Relaxed surfaces of V3Ti2H (I-4m2)

Miller indices refer to the conventional cell with roughly a = 3.1 Å, c = 16.5 Å. A slab's termination, or an adsorbate's site, needn't be the most stable one. Unless it was free, the lattice is the bulk crystal's, which may come from another functional.

A (001) slab (4 H, 8 Ti and 12 V atoms), relaxed in r2SCAN:
24
Lattice="4.3014 0 0 0 4.4645 0 0 0 31.1066" pbc="T T F"
H 3.221 1.115 7.138
Ti 2.235 0.084 8.438
Ti 4.206 2.147 8.438
V 2.132 2.239 9.995
V 0.01 4.457 9.994
V 4.3 2.237 11.41
V 2.147 4.459 11.41
V 2.154 2.234 12.898
V 4.296 4.463 12.898
Ti 2.152 0.004 14.543
Ti 4.3 2.229 14.543
H 1.075 1.117 15.556
H 3.226 3.349 15.551
Ti 2.15 2.236 16.564
Ti 0.001 4.461 16.563
V 2.148 0.002 18.209
V 0.005 2.231 18.208
V 0.001 0.005 19.697
V 2.155 2.227 19.696
V 2.169 0.007 21.112
V 4.291 2.225 21.112
Ti 2.066 2.316 22.669
Ti 0.095 4.38 22.669
H 1.081 3.348 23.968

A (001) slab (4 H, 8 Ti and 12 V atoms), relaxed in r2SCAN with the first 10 atoms held:
24
Lattice="4.3014 0 0 0 4.4645 0 0 0 30.0904" pbc="T T F"
V 0 0 12.904
V 2.151 2.232 12.904
Ti 2.151 0 14.537
Ti 0 2.232 14.537
H 1.075 1.116 15.553
H 3.226 3.348 15.553
Ti 0 0 16.57
Ti 2.151 2.232 16.57
V 2.151 0 18.203
V 0 2.232 18.203
H 3.226 1.116 7.235
H 1.075 3.348 7.235
Ti 2.151 0 8.345
Ti 0 2.232 8.345
V 0 0 10.014
V 2.151 2.232 10.014
V 2.151 0 11.439
V 0 2.232 11.439
V 0 0 19.69
V 2.151 2.232 19.69
V 2.151 0 21.119
V 0 2.232 21.119
Ti 0 0 22.592
Ti 2.151 2.232 22.592

A (110) slab (12 H, 24 Ti and 36 V atoms), relaxed in r2SCAN:
72
Lattice="4.4645 0 0 0 16.4066 0 0 0 27.6041" pbc="T T F"
H 1.781 3.202 7.449
Ti 2.19 4.95 8.403
Ti 2.284 11.39 8.399
Ti 4.446 13.274 8.407
V 2.27 1.646 8.51
Ti 0.1 3.214 8.498
V 2.246 8.185 8.54
V 0.014 9.719 8.54
V 2.251 14.966 8.546
V 0.02 0.091 8.567
V 0.008 6.653 8.557
H 1.13 12.325 9.445
H 3.325 4.088 9.519
V 2.247 6.682 10.52
V 0.009 8.2 10.55
V 2.238 9.71 10.496
Ti 4.461 11.35 10.533
Ti 2.259 13.306 10.53
V 0.019 14.943 10.514
V 2.252 0.034 10.575
V 0.008 1.53 10.574
Ti 0.024 5.068 10.597
Ti 2.234 3.138 10.663
H 3.355 12.324 11.646
H 1.12 4.13 11.744
V 0.012 0.008 12.722
V 0.008 6.79 12.737
V 2.241 8.206 12.695
V 0.012 9.643 12.692
Ti 2.233 11.284 12.687
Ti 0.018 13.354 12.69
V 2.238 14.976 12.706
V 2.243 1.434 12.764
Ti 4.464 3.072 12.778
Ti 2.258 5.164 12.773
H 3.358 4.119 13.834
H 1.127 12.323 13.752
V 2.242 9.638 14.822
Ti 0.021 11.277 14.808
Ti 2.227 13.367 14.813
V 0.013 14.993 14.848
V 2.245 0.003 14.89
V 0.009 1.439 14.894
Ti 2.252 3.08 14.898
Ti 0.003 5.151 14.895
V 2.247 6.775 14.879
V 0.009 8.213 14.864
H 3.365 12.334 15.842
H 1.13 4.121 15.939
Ti 2.251 11.343 16.924
V 2.233 8.239 17.011
V 0.013 9.734 17.012
Ti 4.462 13.272 16.989
V 0.012 16.404 17.036
V 2.248 1.507 17.089
Ti 0.024 3.147 17.051
Ti 2.226 5.104 17.054
V 0.002 6.74 17.07
V 2.238 14.886 17.066
H 3.355 4.123 18.14
H 1.161 12.293 18.068
V 0.007 1.517 19.045
V 2.234 6.763 19.039
V 0.001 8.295 19.018
V 0.013 14.857 19.028
V 2.239 16.39 19.046
V 2.216 9.85 19.077
Ti 4.386 11.418 19.089
Ti 2.201 3.188 19.186
Ti 0.04 5.071 19.177
Ti 2.296 13.155 19.184
H 2.705 11.406 20.138

A (101) slab (8 H, 16 Ti and 24 V atoms), relaxed in r2SCAN with the first 20 atoms held:
48
Lattice="6.1995 0 0 -1.6075 8.3482 0 0 0 26.1952" pbc="T T F"
V -1.377 7.199 10.966
V 1.723 7.199 10.966
Ti 0.231 1.883 11.539
Ti 3.33 1.883 11.539
H 1.78 2.881 11.727
H 4.88 2.881 11.727
V 0.231 5.484 12.219
V 3.33 5.484 12.219
V 0.231 8.339 12.758
V 3.33 8.339 12.758
Ti 1.838 3.592 13.438
Ti 4.938 3.592 13.438
V -1.262 6.624 14.01
V 1.838 6.624 14.01
Ti 0.346 1.308 14.582
Ti 3.446 1.308 14.582
H 1.896 2.306 14.771
H 4.996 2.306 14.771
V 0.346 4.91 15.262
V 3.446 4.91 15.262
Ti 1.728 5.082 7.473
Ti 4.828 5.082 7.473
V -1.44 7.921 8.191
V 1.66 7.921 8.191
Ti 0.15 2.528 8.488
Ti 3.25 2.528 8.488
H 1.701 3.536 8.472
H 4.801 3.536 8.472
V 0.145 6.079 9.207
V 3.245 6.079 9.207
V 1.741 0.625 9.758
V 4.84 0.625 9.758
Ti 1.717 4.105 10.33
Ti 4.817 4.105 10.33
V 0.342 7.841 15.854
V 3.442 7.841 15.854
Ti 1.958 2.909 16.52
Ti 5.058 2.909 16.52
V 1.897 6.081 16.997
V 4.997 6.081 16.997
Ti 0.441 0.809 17.645
Ti 3.541 0.809 17.645
V 0.407 4.37 18.131
V 3.506 4.37 18.131
H 1.983 1.964 18.216
H 5.083 1.964 18.216
V 0.408 7.13 18.68
V 3.508 7.13 18.68

A (103) slab (8 H, 16 Ti and 24 V atoms), relaxed in r2SCAN with the first 20 atoms held:
48
Lattice="6.1995 0 0 1.3769 9.4278 0 0 0 24.8492" pbc="T T F"
Ti 1.723 2.163 10.588
Ti 4.823 2.163 10.588
Ti 1.608 9.059 10.934
Ti 4.707 9.059 10.934
H 1.78 0.516 11.435
H 4.88 0.516 11.435
V 3.215 6.875 11.477
V 6.315 6.875 11.477
V 1.723 4.848 12.109
V 4.823 4.848 12.109
V 3.33 2.821 12.741
V 6.43 2.821 12.741
Ti 1.838 0.637 13.283
Ti 4.938 0.637 13.283
Ti 1.723 7.533 13.629
Ti 4.823 7.533 13.629
H 3.273 8.417 14.13
H 6.372 8.417 14.13
V 3.33 5.348 14.172
V 6.43 5.348 14.172
V 3.163 6.011 7.583
V 6.263 6.011 7.583
Ti 1.649 3.862 7.915
Ti 4.749 3.862 7.915
Ti 3.263 1.296 8.312
Ti 6.363 1.296 8.312
H 1.716 2.164 8.676
H 4.815 2.164 8.676
V 3.114 8.419 8.836
V 6.214 8.419 8.836
V 1.647 6.357 9.499
V 4.746 6.357 9.499
V 3.232 4.343 10.024
V 6.331 4.343 10.024
V 1.808 3.313 14.754
V 4.908 3.313 14.754
V 0.332 1.28 15.346
V 3.432 1.28 15.346
Ti 3.294 8.413 15.952
Ti 6.393 8.413 15.952
Ti 1.783 6.019 16.304
Ti 4.882 6.019 16.304
V 3.404 3.782 16.69
V 6.504 3.782 16.69
V 1.892 1.642 17.139
V 4.991 1.642 17.139
H 3.329 6.906 17.173
H 6.429 6.906 17.173

A (001) slab (16 H, 32 Ti and 48 V atoms, net moment 1.3 μB), relaxed in r2SCAN with the first 40 atoms held:
96
Lattice="8.6027 0 0 0 8.9289 0 0 0 30.0904" pbc="T T F"
V 0 0 12.904
V 4.301 0 12.904
V 2.151 2.232 12.904
V 6.452 2.232 12.904
V 0 4.464 12.904
V 4.301 4.464 12.904
V 2.151 6.697 12.904
V 6.452 6.697 12.904
Ti 2.151 0 14.537
Ti 6.452 0 14.537
Ti 0 2.232 14.537
Ti 4.301 2.232 14.537
Ti 2.151 4.464 14.537
Ti 6.452 4.464 14.537
Ti 0 6.697 14.537
Ti 4.301 6.697 14.537
H 1.075 1.116 15.553
H 5.377 1.116 15.553
H 3.226 3.348 15.553
H 7.527 3.348 15.553
H 1.075 5.581 15.553
H 5.377 5.581 15.553
H 3.226 7.813 15.553
H 7.527 7.813 15.553
Ti 0 0 16.57
Ti 4.301 0 16.57
Ti 2.151 2.232 16.57
Ti 6.452 2.232 16.57
Ti 0 4.464 16.57
Ti 4.301 4.464 16.57
Ti 2.151 6.697 16.57
Ti 6.452 6.697 16.57
V 2.151 0 18.203
V 6.452 0 18.203
V 0 2.232 18.203
V 4.301 2.232 18.203
V 2.151 4.464 18.203
V 6.452 4.464 18.203
V 0 6.697 18.203
V 4.301 6.697 18.203
H 7.451 0.882 7.13
H 5.169 3.227 7.147
H 3.43 5.707 7.147
H 1.152 8.05 7.13
H 3.141 1.224 7.178
H 5.458 7.711 7.176
Ti 8.448 1.885 8.349
Ti 0.156 7.045 8.349
Ti 6.273 0.032 8.365
Ti 4.198 2.197 8.443
Ti 6.189 4.224 8.355
Ti 2.414 4.708 8.355
Ti 4.406 6.734 8.443
Ti 2.331 8.898 8.365
H 1.073 3.348 8.763
H 7.532 5.582 8.764
V 0.001 4.465 9.826
V 6.42 2.198 10.04
V 2.101 2.273 9.962
V 2.184 6.732 10.041
V 6.504 6.657 9.962
V 0.001 0 10.053
V 4.302 0.001 10.081
V 4.302 4.465 10.052
V 2.168 0.018 11.431
V 4.28 2.243 11.45
V 8.595 2.258 11.42
V 6.472 4.442 11.422
V 2.133 4.487 11.422
V 0.009 6.671 11.42
V 4.325 6.687 11.45
V 6.435 8.912 11.431
V 0 0 19.691
V 4.301 0 19.689
V 2.151 2.232 19.69
V 6.452 2.232 19.69
V 0 4.464 19.69
V 4.301 4.464 19.689
V 2.151 6.697 19.69
V 6.452 6.697 19.69
V 2.15 0 21.12
V 6.452 0 21.12
V 0 2.232 21.119
V 4.301 2.232 21.118
V 2.15 4.465 21.119
V 6.452 4.464 21.119
V 0 6.697 21.119
V 4.301 6.696 21.118
Ti 0 0 22.592
Ti 4.301 0 22.591
Ti 2.15 2.233 22.591
Ti 6.451 2.233 22.591
Ti 0 4.464 22.591
Ti 4.301 4.464 22.591
Ti 2.151 6.696 22.591
Ti 6.452 6.696 22.591
